Relaxed crystal structures

Ni7MnO8 (Fm-3m), relaxed in r2SCAN+U:
{"group": "Fm-3m", "cell": {"a": 8.429}, "sites": [["Mn", "4a", 0, 0, 0], ["Ni", "4b", 0.5, 0.5, 0.5], ["Ni", "24d", 0, 0.25, 0.25], ["O", "8c", 0.25, 0.25, 0.25], ["O", "24e", 0.2544, 0, 0]]}

Mg3Ni4MnO8 (I4/mmm), relaxed in r2SCAN+U:
{"group": "I4/mmm", "cell": {"a": 5.974, "c": 8.435}, "sites": [["Mn", "2a", 0, 0, 0], ["Mg", "2b", 0, 0, 0.5], ["Mg", "4c", 0, 0.5, 0], ["Ni", "8f", 0.25, 0.25, 0.25], ["O", "4e", 0, 0, 0.2563], ["O", "8h", 0.2555, 0.2555, 0], ["O", "4d", 0, 0.5, 0.25]]}

Li2Ni7O8 (P-3m1), relaxed in r2SCAN+U:
{"group": "P-3m1", "cell": {"a": 2.991, "c": 19.483}, "sites": [["Ni", "1a", 0, 0, 0], ["Ni", "2d", "2/3", "1/3", 0.1226], ["Ni", "2d", "1/3", "2/3", 0.2451], ["Ni", "2c", 0, 0, 0.3679], ["O", "2d", "1/3", "2/3", 0.0613], ["O", "2c", 0, 0, 0.1838], ["O", "2d", "2/3", "1/3", 0.3064], ["O", "2d", "1/3", "2/3", 0.4301], ["Li", "2d", "1/3", "2/3", 0.5372]]}

Li2Ni31O32 (R-3m), relaxed in r2SCAN+U:
{"group": "R-3m", "cell": {"a": 11.84, "c": 14.597}, "sites": [["Li", "6c", 0, 0, 0.0643], ["Ni", "3b", 0, 0, 0.5], ["Ni", "9d", 0.5, 0, 0.5], ["Ni", "9e", 0.5, 0, 0], ["Ni", "18h", 0.0859, -0.0859, 0.1704], ["Ni", "18f", 0.2476, 0, 0], ["Ni", "18h", -0.0836, 0.0836, 0.3338], ["Ni", "18g", 0.2499, 0, 0.5], ["O", "18h", -0.0855, 0.0855, 0.0876], ["O", "6c", 0, 0, 0.25], ["O", "18h", 0.1665, -0.1665, 0.0838], ["O", "18h", 0.0832, -0.0832, 0.4168], ["O", "36i", 0.0003, 0.2512, 0.2514]]}

Li2Ni31O32 (R-3m), relaxed in r2SCAN:
{"group": "R-3m", "cell": {"a": 11.788, "c": 14.524}, "sites": [["Li", "6c", 0, 0, 0.0646], ["Ni", "3b", 0, 0, 0.5], ["Ni", "9d", 0.5, 0, 0.5], ["Ni", "9e", 0.5, 0, 0], ["Ni", "18h", 0.0857, -0.0857, 0.1705], ["Ni", "18f", 0.2477, 0, 0], ["Ni", "18h", -0.0837, 0.0837, 0.3339], ["Ni", "18g", 0.2499, 0, 0.5], ["O", "18h", -0.0858, 0.0858, 0.0876], ["O", "6c", 0, 0, 0.2501], ["O", "18h", 0.1665, -0.1665, 0.0838], ["O", "18h", 0.0832, -0.0832, 0.4168], ["O", "36i", 0.0004, 0.2514, 0.2514]]}

LiBiNi30O32 (P4/mmm), relaxed in r2SCAN+U:
{"group": "P4/mmm", "cell": {"a": 8.436, "c": 8.421}, "sites": [["Bi", "1a", 0, 0, 0], ["Li", "1b", 0, 0, 0.5], ["Ni", "1c", 0.5, 0.5, 0], ["Ni", "1d", 0.5, 0.5, 0.5], ["Ni", "2f", 0, 0.5, 0], ["Ni", "2e", 0, 0.5, 0.5], ["Ni", "4j", 0.2558, 0.2558, 0], ["Ni", "4k", 0.2486, 0.2486, 0.5], ["Ni", "8s", 0.2533, 0, 0.2593], ["Ni", "8t", 0.2503, 0.5, 0.2515], ["O", "2g", 0, 0, 0.2705], ["O", "2h", 0.5, 0.5, 0.2497], ["O", "4i", 0, 0.5, 0.2504], ["O", "4l", 0.268, 0, 0], ["O", "4m", 0.2591, 0, 0.5], ["O", "4n", 0.2528, 0.5, 0], ["O", "4o", 0.252, 0.5, 0.5], ["O", "8r", 0.2499, 0.2499, 0.249]]}

Li2Ni31O32 (P-3m1), relaxed in r2SCAN+U:
{"group": "P-3m1", "cell": {"a": 2.968, "c": 77.339}, "sites": [["Ni", "1a", 0, 0, 0], ["Ni", "2d", "2/3", "1/3", 0.0311], ["Ni", "2d", "1/3", "2/3", 0.0622], ["Ni", "2c", 0, 0, 0.0933], ["Ni", "2d", "2/3", "1/3", 0.1243], ["Ni", "2d", "1/3", "2/3", 0.1554], ["Ni", "2c", 0, 0, 0.1865], ["Ni", "2d", "2/3", "1/3", 0.2176], ["Ni", "2d", "1/3", "2/3", 0.2487], ["Ni", "2c", 0, 0, 0.2798], ["Ni", "2d", "2/3", "1/3", 0.3109], ["Ni", "2d", "1/3", "2/3", 0.342], ["Ni", "2c", 0, 0, 0.3731], ["Ni", "2d", "2/3", "1/3", 0.4042], ["Ni", "2d", "1/3", "2/3", 0.4353], ["Ni", "2c", 0, 0, 0.4665], ["O", "2d", "1/3", "2/3", 0.0155], ["O", "2c", 0, 0, 0.0466], ["O", "2d", "2/3", "1/3", 0.0777], ["O", "2d", "1/3", "2/3", 0.1088], ["O", "2c", 0, 0, 0.1399], ["O", "2d", "2/3", "1/3", 0.171], ["O", "2d", "1/3", "2/3", 0.2021], ["O", "2c", 0, 0, 0.2332], ["O", "2d", "2/3", "1/3", 0.2643], ["O", "2d", "1/3", "2/3", 0.2954], ["O", "2c", 0, 0, 0.3265], ["O", "2d", "2/3", "1/3", 0.3576], ["O", "2d", "1/3", "2/3", 0.3887], ["O", "2c", 0, 0, 0.4198], ["O", "2d", "2/3", "1/3", 0.4509], ["O", "2d", "1/3", "2/3", 0.4823], ["Li", "2d", "1/3", "2/3", 0.5094]]}

Li2Ni31O32 (Cmmm), relaxed in r2SCAN+U:
{"group": "Cmmm", "cell": {"a": 11.96, "b": 11.868, "c": 8.321}, "sites": [["Li", "4g", 0.0723, 0, 0], ["Ni", "2b", 0.5, 0, 0], ["Ni", "4e", 0.25, 0.25, 0], ["Ni", "4g", 0.261, 0, 0], ["Ni", "4i", 0, 0.2479, 0], ["Ni", "2d", 0, 0, 0.5], ["Ni", "2c", 0.5, 0, 0.5], ["Ni", "4f", 0.25, 0.25, 0.5], ["Ni", "4h", 0.2504, 0, 0.5], ["Ni", "4j", 0, 0.2494, 0.5], ["Ni", "16r", 0.1253, 0.1252, 0.2494], ["Ni", "16r", 0.3756, 0.1258, 0.2506], ["O", "8p", 0.1343, 0.1318, 0], ["O", "8p", 0.3782, 0.1255, 0], ["O", "8q", 0.1241, 0.1235, 0.5], ["O", "8q", 0.3753, 0.1251, 0.5], ["O", "4k", 0, 0, 0.2359], ["O", "4l", 0, 0.5, 0.2508], ["O", "8m", 0.25, 0.25, 0.2538], ["O", "8o", 0.2511, 0, 0.2491], ["O", "8n", 0, 0.2493, 0.2501]]}
